Relaxed structures from a DFT study of Cr on Te's site in free-standing monolayer 2H-MoTe2

They can include metastable forms and reference structures, such as a clean host or a free molecule. Learned potentials proposed many of the starting structures, and made any amorphous part.

A slab (CrMo36Te71, charge -2, net moment 2 μB), relaxed in r2SCAN+rVV10:
108
Lattice="21.2375 0 0 -10.6187 18.3922 0 0 0 20" pbc="T T F"
Te 3.571 2.029 8.146
Te 17.655 2.029 8.146
Te -1.782 5.143 8.15
Te 1.771 5.143 8.15
Te -0.006 2.043 8.157
Te 7.083 2.041 8.249
Te 14.143 2.041 8.248
Te -3.55 8.183 8.247
Te -0.005 8.19 8.246
Te 3.539 8.183 8.247
Te -7.08 14.297 8.25
Te 7.069 14.297 8.25
Te -8.826 17.347 8.152
Te 8.815 17.347 8.152
Te -5.3 17.36 8.243
Te 5.288 17.36 8.242
Te 10.613 2.044 8.277
Te 5.297 5.104 8.263
Te 8.844 5.108 8.271
Te 12.382 5.108 8.271
Te 15.929 5.104 8.262
Te 7.074 8.174 8.273
Te 10.613 8.174 8.285
Te 14.152 8.174 8.273
Te -5.316 11.238 8.277
Te -1.777 11.246 8.258
Te 1.766 11.246 8.258
Te 5.305 11.238 8.276
Te 8.844 11.241 8.273
Te 12.383 11.241 8.273
Te -3.54 14.3 8.258
Te -0.006 14.304 8.269
Te 3.529 14.3 8.258
Te 10.613 14.313 8.259
Te -1.768 17.367 8.257
Te 1.757 17.367 8.257
Mo 1.798 3.077 9.892
Mo 19.427 3.077 9.892
Mo 10.613 18.361 9.893
Mo 3.516 0.013 9.985
Mo 7.079 0.001 10.04
Mo 14.147 0.001 10.04
Mo 17.71 0.013 9.985
Mo 5.279 3.029 10.018
Mo 15.947 3.029 10.018
Mo -3.503 6.128 10.018
Mo -0.005 6.103 9.985
Mo 3.492 6.128 10.018
Mo -1.785 9.198 10.041
Mo 1.774 9.198 10.041
Mo -5.315 15.32 10.041
Mo 5.304 15.321 10.041
Mo -8.841 15.362 10.019
Mo 8.83 15.362 10.019
Mo 8.831 3.064 10.059
Mo 12.395 3.064 10.059
Mo 7.073 6.127 10.056
Mo 10.613 6.122 10.068
Mo 14.154 6.126 10.056
Mo 5.297 9.186 10.06
Mo 8.839 9.201 10.069
Mo 12.387 9.2 10.069
Mo 15.93 9.186 10.06
Mo -3.539 12.265 10.057
Mo -0.005 12.255 10.054
Mo 3.529 12.265 10.057
Mo 7.077 12.272 10.06
Mo 10.613 12.27 10.057
Mo 14.15 12.272 10.061
Mo -1.781 15.33 10.054
Mo 1.769 15.33 10.054
Mo -0.005 18.384 10.057
Cr -0.007 2.05 11.584
Te 3.435 2.036 11.784
Te 7.04 2.04 11.834
Te 10.613 2.041 11.843
Te 14.186 2.04 11.834
Te 17.791 2.036 11.784
Te -1.721 5.021 11.781
Te 1.709 5.021 11.781
Te 5.265 5.085 11.804
Te 15.962 5.085 11.804
Te -3.527 8.145 11.836
Te -0.005 8.137 11.798
Te 3.516 8.145 11.836
Te -5.313 11.239 11.844
Te -1.774 11.23 11.844
Te 1.763 11.23 11.844
Te 5.302 11.239 11.844
Te -7.1 14.335 11.835
Te -3.553 14.311 11.845
Te -0.006 14.304 11.839
Te 3.541 14.311 11.845
Te 7.089 14.335 11.835
Te 10.613 14.351 11.81
Te -5.346 17.387 11.802
Te -1.784 17.373 11.845
Te 1.773 17.373 11.845
Te 5.334 17.387 11.801
Te -8.9 17.462 11.78
Te 8.888 17.462 11.78
Te 8.833 5.103 11.854
Te 12.394 5.103 11.854
Te 7.064 8.166 11.853
Te 10.613 8.173 11.854
Te 14.162 8.166 11.853
Te 8.845 11.253 11.854
Te 12.381 11.253 11.854

A slab (CrMo36Te71, charge -2, net moment 2 μB), relaxed in rev-vdW-DF2:
108
Lattice="21.2289 0 0 -10.6145 18.3848 0 0 0 20" pbc="T T F"
Te -1.804 5.296 8.063
Te -8.7 17.239 8.064
Te -0.117 1.975 8.242
Te 17.657 2.047 8.22
Te -3.548 8.257 8.234
Te -7.007 14.248 8.234
Te 8.832 17.332 8.22
Te 3.459 2.025 8.272
Te 7.046 2.039 8.303
Te 10.601 2.047 8.333
Te 14.15 2.052 8.308
Te 1.713 5.047 8.272
Te 5.248 5.073 8.332
Te 8.808 5.094 8.324
Te 12.362 5.1 8.307
Te 15.922 5.119 8.288
Te 3.52 8.146 8.303
Te 7.046 8.145 8.325
Te 0.012 8.214 8.276
Te 10.589 8.156 8.317
Te 14.142 8.176 8.282
Te -5.285 11.248 8.276
Te 5.304 11.221 8.333
Te 8.829 11.22 8.307
Te 12.382 11.224 8.282
Te -1.74 11.274 8.268
Te 1.79 11.254 8.3
Te -3.49 14.305 8.269
Te 0.034 14.319 8.307
Te 3.56 14.309 8.32
Te 7.083 14.293 8.309
Te 10.625 14.294 8.288
Te -5.264 17.352 8.276
Te -1.743 17.372 8.299
Te 1.788 17.377 8.32
Te 5.318 17.369 8.306
Mo -1.854 3.335 9.907
Mo -10.423 18.177 9.907
Mo 1.612 2.973 10.05
Mo -0.07 6.132 10.029
Mo -3.512 6.226 10.026
Mo -8.747 15.294 10.027
Mo -7.108 18.323 10.029
Mo 7.098 -0.002 10.103
Mo 14.173 0.012 10.124
Mo 17.705 0.007 10.088
Mo 5.242 3.003 10.103
Mo 8.806 3.054 10.13
Mo 12.387 3.068 10.126
Mo 15.948 3.061 10.081
Mo 3.452 6.102 10.103
Mo 7.036 6.105 10.132
Mo 10.593 6.112 10.124
Mo 14.138 6.141 10.09
Mo -5.306 9.212 10.08
Mo -1.781 9.24 10.068
Mo 1.778 9.212 10.103
Mo 5.278 9.163 10.13
Mo 8.82 9.182 10.124
Mo 12.38 9.19 10.099
Mo -7.059 12.249 10.08
Mo 10.618 12.238 10.091
Mo -3.508 12.274 10.085
Mo 0.016 12.27 10.105
Mo 3.538 12.267 10.127
Mo 7.081 12.257 10.126
Mo -5.272 15.287 10.069
Mo -1.75 15.328 10.105
Mo 1.793 15.334 10.126
Mo 5.327 15.332 10.124
Mo 8.856 15.346 10.081
Mo 0.009 18.38 10.127
Cr -0.7 1.64 11.051
Te 15.967 5.141 11.848
Te 10.666 14.322 11.848
Te 3.362 1.973 11.866
Te 7.017 2.023 11.927
Te 10.605 2.046 11.926
Te 14.197 2.067 11.92
Te 17.825 2.093 11.872
Te 1.62 4.988 11.866
Te 5.219 5.056 11.905
Te 8.813 5.094 11.937
Te 12.391 5.115 11.922
Te -1.785 5.156 11.876
Te 3.491 8.129 11.927
Te 7.05 8.149 11.937
Te -3.532 8.206 11.885
Te -0.02 8.161 11.857
Te 10.609 8.168 11.915
Te 14.161 8.179 11.897
Te -5.289 11.246 11.888
Te -1.759 11.248 11.904
Te 1.768 11.237 11.926
Te 5.306 11.225 11.926
Te 8.856 11.238 11.923
Te 12.395 11.238 11.897
Te -7.043 14.287 11.885
Te -3.521 14.302 11.904
Te 0.015 14.308 11.918
Te 3.563 14.312 11.935
Te 7.119 14.326 11.92
Te -8.811 17.326 11.876
Te -5.326 17.351 11.857
Te -1.768 17.362 11.926
Te 1.793 17.379 11.935
Te 5.352 17.389 11.922
Te 8.956 17.454 11.873
